Relaxed structures: R3m BaTiO3(11-20) on Pm-3m SrTiO3(100)

2 cells of BaTiO3(11-20) on 3 of SrTiO3(100), with [1-10-1] along [010]; the film is strained by +3.3% and −2.5% in the plane and +0.7% along its normal. The learned potential PET-MAD placed the film on the substrate, for up to three pairs of terminations. DFT then relaxed up to 6 Å on each side of the interface, with the rest of the substrate held and the rest of the film rigid, and the same atoms of each slab alone.

The interface (14 Ba, 87 O, 15 Sr and 29 Ti atoms), relaxed in r2SCAN+rVV10:
145
Lattice="3.902 0 0 0 11.7059 0 0 0 53.76" pbc="T T F"
O 1.948 1.948 7.351
O 1.948 5.85 7.351
O 1.948 9.752 7.351
Sr 0.004 0.002 7.56
Sr 0.004 3.904 7.56
Sr 0.004 7.806 7.56
O 3.901 1.949 9.297
Ti 1.952 1.952 9.252
O 1.95 3.9 9.296
Ti 1.952 5.854 9.252
O 3.901 5.851 9.297
O 1.95 7.802 9.296
Ti 1.952 9.756 9.252
O 3.901 9.753 9.297
O 1.95 11.704 9.296
Sr 0.002 0.001 11.305
O 1.95 1.949 11.263
Sr 0.002 3.903 11.305
O 1.95 5.851 11.263
Sr 0.002 7.805 11.305
O 1.95 9.753 11.263
O 1.951 0 13.198
O 0 1.951 13.198
Ti 1.951 1.951 13.198
O 1.951 3.902 13.198
O 0 5.853 13.198
Ti 1.951 5.853 13.198
O 1.951 7.804 13.198
O 0 9.755 13.198
Ti 1.951 9.755 13.198
Sr 0 0 15.149
O 1.951 1.951 15.149
Sr 0 3.902 15.149
O 1.951 5.853 15.149
Sr 0 7.804 15.149
O 1.951 9.755 15.149
O 1.951 0 17.1
O 0 1.951 17.1
Ti 1.951 1.951 17.1
O 1.951 3.902 17.1
O 0 5.853 17.1
Ti 1.951 5.853 17.1
O 1.951 7.804 17.1
O 0 9.755 17.1
Ti 1.951 9.755 17.1
Sr 0 0 19.051
O 1.951 1.951 19.051
Sr 0 3.902 19.051
O 1.951 5.853 19.051
Sr 0 7.804 19.051
O 1.951 9.755 19.051
Ti 1.937 1.958 20.934
O 1.955 0.017 21.048
O 0.004 1.95 20.98
O 1.958 3.912 20.955
O 0.008 5.852 21.019
Ti 1.937 5.864 21.014
O 1.959 7.792 20.981
Ti 1.942 9.721 21.033
O 0.005 9.762 20.997
O 1.953 2.116 22.903
Sr 3.888 11.619 22.923
Sr 3.892 4.006 22.966
O 1.965 5.823 22.993
O 1.96 9.657 22.952
Sr 3.884 7.843 23.083
O 1.961 0.004 24.583
Ti 1.932 1.918 24.665
O 0.022 5.754 24.86
O 0.027 9.72 24.919
O 0.012 1.875 24.97
Ti 1.926 5.987 24.965
Ti 1.876 9.909 24.986
O 1.97 3.716 25.116
O 1.967 7.798 25.063
O 1.97 5.548 26.842
O 1.947 10.297 26.884
Ba 0.009 3.752 26.994
Ba 0.003 8.9 27.826
O 3.874 0.226 28.062
Ti 2.01 11.678 28.222
O 0.017 6.258 28.466
Ti 1.955 6.071 28.558
O 1.938 1.671 29.43
O 1.97 7.732 29.544
O 1.968 4.61 29.589
O 1.973 10.522 29.568
Ti 1.923 2.91 30.778
Ba 0.007 0.213 30.989
O 0.022 3.159 30.955
Ti 1.922 8.912 31.02
O 0.032 9.1 31.007
Ba 0.003 5.953 31.137
O 1.967 1.728 32.276
O 1.967 7.63 32.345
O 1.962 4.723 32.493
O 1.967 10.526 32.467
Ti 1.941 0.077 33.844
O 0.023 0.313 33.845
Ba 0.004 3.108 33.845
Ti 1.941 5.93 33.844
O 0.023 6.166 33.845
Ba 0.004 8.961 33.845
O 1.961 4.721 35.233
O 1.961 10.574 35.233
O 1.963 1.793 35.305
O 1.963 7.646 35.305
Ba 0.004 0.181 36.691
Ti 1.941 3.004 36.69
O 0.023 3.24 36.69
Ba 0.004 6.034 36.691
Ti 1.941 8.857 36.69
O 0.023 9.093 36.69
O 1.961 1.795 38.079
O 1.961 7.648 38.079
O 1.963 4.72 38.151
O 1.963 10.572 38.151
Ti 1.941 0.077 39.536
O 0.023 0.313 39.536
Ba 0.004 3.108 39.536
Ti 1.941 5.93 39.536
O 0.023 6.166 39.536
Ba 0.004 8.961 39.536
O 1.961 4.721 40.925
O 1.961 10.574 40.925
O 1.963 1.793 40.997
O 1.963 7.646 40.997
Ba 0.006 0.199 42.366
Ti 1.951 3.007 42.408
O 0.013 3.234 42.404
Ba 0.006 6.052 42.366
Ti 1.951 8.86 42.408
O 0.013 9.087 42.404
O 1.96 1.826 43.823
O 1.962 4.682 43.77
O 1.96 7.679 43.823
O 1.962 10.534 43.77
Ti 1.96 5.764 45.22
Ti 1.96 11.617 45.22
O 0.01 0.385 45.31
Ba 0.007 3.088 45.299
O 0.01 6.237 45.31
Ba 0.007 8.941 45.299
O 1.959 4.505 46.406
O 1.959 10.358 46.406

The strained slab of R3m BaTiO3(11-20) alone (14 Ba, 42 O and 14 Ti atoms), relaxed in r2SCAN+rVV10:
70
Lattice="3.902 0 0 0 11.7059 0 0 0 33.6" pbc="T T F"
O 1.962 4.54 7.088
O 1.962 10.394 7.089
O 0.011 0.396 8.208
Ba 0.01 3.108 8.181
O 0.011 6.249 8.207
Ba 0.01 8.962 8.181
Ti 1.961 5.788 8.285
Ti 1.962 11.642 8.286
O 1.962 1.846 9.645
O 1.962 7.699 9.645
O 1.962 4.696 9.731
O 1.963 10.549 9.732
Ba 0.009 0.212 11.122
Ti 1.959 3.021 11.071
O 0.012 3.246 11.077
Ba 0.008 6.065 11.121
Ti 1.957 8.874 11.071
O 0.013 9.099 11.077
O 1.964 1.783 12.456
O 1.964 7.636 12.456
O 1.964 4.72 12.588
O 1.964 10.573 12.588
Ti 1.942 0.098 13.956
O 0.024 0.334 13.957
Ba 0.005 3.128 13.957
Ti 1.942 5.951 13.956
O 0.024 6.187 13.957
Ba 0.005 8.981 13.957
O 1.962 4.742 15.345
O 1.962 10.595 15.345
O 1.964 1.814 15.417
O 1.964 7.667 15.417
Ba 0.005 0.202 16.802
Ti 1.942 3.024 16.802
O 0.024 3.261 16.802
Ba 0.005 6.055 16.802
Ti 1.942 8.877 16.802
O 0.024 9.114 16.802
O 1.962 1.815 18.191
O 1.962 7.668 18.191
O 1.964 4.74 18.263
O 1.964 10.593 18.263
Ti 1.942 0.098 19.648
O 0.024 0.334 19.648
Ba 0.005 3.128 19.648
Ti 1.942 5.951 19.648
O 0.024 6.187 19.648
Ba 0.005 8.981 19.648
O 1.962 4.742 21.037
O 1.962 10.595 21.037
O 1.964 1.814 21.109
O 1.964 7.667 21.109
Ba 0.007 0.22 22.478
Ti 1.952 3.028 22.52
O 0.014 3.255 22.516
Ba 0.007 6.073 22.478
Ti 1.952 8.881 22.52
O 0.014 9.108 22.516
O 1.961 1.847 23.934
O 1.963 4.702 23.882
O 1.961 7.7 23.934
O 1.963 10.555 23.882
Ti 1.961 5.785 25.332
Ti 1.961 11.638 25.332
O 0.011 0.405 25.422
Ba 0.009 3.109 25.411
O 0.011 6.258 25.422
Ba 0.009 8.962 25.411
O 1.96 4.526 26.517
O 1.96 10.379 26.517

The interface (14 Ba, 87 O, 15 Sr and 29 Ti atoms), relaxed in r2SCAN+rVV10:
145
Lattice="3.902 0 0 0 11.7059 0 0 0 53.76" pbc="T T F"
O 1.989 0.035 7.305
O 0.046 1.98 7.311
O 1.989 3.937 7.305
O 0.046 5.881 7.311
O 1.989 7.839 7.305
O 0.046 9.783 7.311
Ti 1.89 1.905 7.399
Ti 1.89 5.806 7.399
Ti 1.89 9.708 7.399
Sr 3.867 3.886 9.139
Sr 3.867 7.787 9.139
Sr 3.867 11.69 9.139
O 1.97 1.957 9.239
O 1.97 5.859 9.239
O 1.97 9.761 9.239
O 1.979 0.001 11.19
Ti 1.908 1.948 11.207
O 0.022 1.952 11.19
O 1.979 3.902 11.19
Ti 1.908 5.85 11.207
O 0.022 5.854 11.19
O 1.979 7.804 11.19
O 0.022 9.756 11.19
Ti 1.908 9.752 11.207
Sr 0 0 13.129
O 1.951 1.951 13.129
Sr 0 3.902 13.129
O 1.951 5.853 13.129
Sr 0 7.804 13.129
O 1.951 9.755 13.129
O 1.951 0 15.08
O 0 1.951 15.08
Ti 1.951 1.951 15.08
O 1.951 3.902 15.08
O 0 5.853 15.08
Ti 1.951 5.853 15.08
O 1.951 7.804 15.08
O 0 9.755 15.08
Ti 1.951 9.755 15.08
Sr 0 0 17.031
O 1.951 1.951 17.031
Sr 0 3.902 17.031
O 1.951 5.853 17.031
Sr 0 7.804 17.031
O 1.951 9.755 17.031
O 1.951 0 18.982
O 0 1.951 18.982
Ti 1.951 1.951 18.982
O 1.951 3.902 18.982
O 0 5.853 18.982
Ti 1.951 5.853 18.982
O 1.951 7.804 18.982
O 0 9.755 18.982
Ti 1.951 9.755 18.982
O 1.951 1.948 20.874
Sr 0 3.902 20.861
Sr 0 7.823 20.915
Sr 0 11.689 20.878
O 1.951 5.92 20.957
O 1.951 9.707 20.957
O 1.952 0.004 22.814
O 0.001 1.961 22.779
Ti 1.951 1.951 22.848
O 1.952 3.915 22.761
Ti 1.951 5.833 22.946
O 0.001 5.859 22.937
O 0.001 9.752 22.938
Ti 1.951 9.784 22.992
O 1.952 7.8 23.058
Sr 0 3.82 24.539
Sr 0.001 0.122 24.611
O 1.952 2.018 24.705
Sr 0 7.792 24.689
O 1.952 5.598 24.928
O 1.952 9.957 24.932
O 0.004 0.973 26.991
O 0.004 7.088 27.011
Ba 1.954 5.508 27.761
Ba 1.954 11.202 27.977
O 1.956 2.683 28.1
Ti 0.003 2.244 28.222
O 1.955 8.531 28.303
Ti 0.004 8.193 28.392
O 0.005 4.135 29.457
O 0.005 9.999 29.524
O 0.005 1.145 29.638
O 0.005 6.979 29.694
Ti 0.002 5.273 30.9
Ba 1.954 2.515 31.02
O 1.957 5.503 30.981
Ti 0.002 11.179 30.98
O 1.957 11.384 30.979
Ba 1.954 8.326 31.096
O 0.007 4.043 32.321
O 0.007 9.928 32.347
O 0.007 1.135 32.486
O 0.007 7.008 32.505
Ti 3.887 2.376 33.858
O 1.969 2.612 33.858
Ba 1.951 5.407 33.858
Ti 3.887 8.229 33.858
O 1.969 8.465 33.858
Ba 1.951 11.259 33.858
O 0.005 1.167 35.247
O 0.005 7.02 35.247
O 0.007 4.092 35.319
O 0.007 9.945 35.319
Ba 1.951 2.48 36.704
Ti 3.887 5.302 36.704
O 1.969 5.539 36.704
Ba 1.951 8.333 36.704
Ti 3.887 11.155 36.704
O 1.969 11.392 36.704
O 0.005 4.093 38.093
O 0.005 9.947 38.093
O 0.007 1.165 38.165
O 0.007 7.018 38.165
Ti 3.887 2.376 39.55
O 1.969 2.612 39.55
Ba 1.951 5.407 39.55
Ti 3.887 8.229 39.55
O 1.969 8.465 39.55
Ba 1.951 11.259 39.55
O 0.005 1.167 40.939
O 0.005 7.02 40.939
O 0.007 4.092 41.01
O 0.007 9.945 41.01
Ba 1.952 2.498 42.379
Ti 3.897 5.306 42.421
O 1.96 5.533 42.418
Ba 1.952 8.351 42.379
Ti 3.897 11.159 42.421
O 1.96 11.386 42.418
O 0.006 1.127 43.784
O 0.004 4.125 43.836
O 0.006 6.98 43.784
O 0.004 9.978 43.836
Ti 0.004 2.21 45.233
Ti 0.004 8.063 45.233
O 1.956 2.683 45.323
Ba 1.954 5.387 45.313
O 1.956 8.536 45.323
Ba 1.954 11.24 45.313
O 0.003 0.951 46.419
O 0.003 6.804 46.419
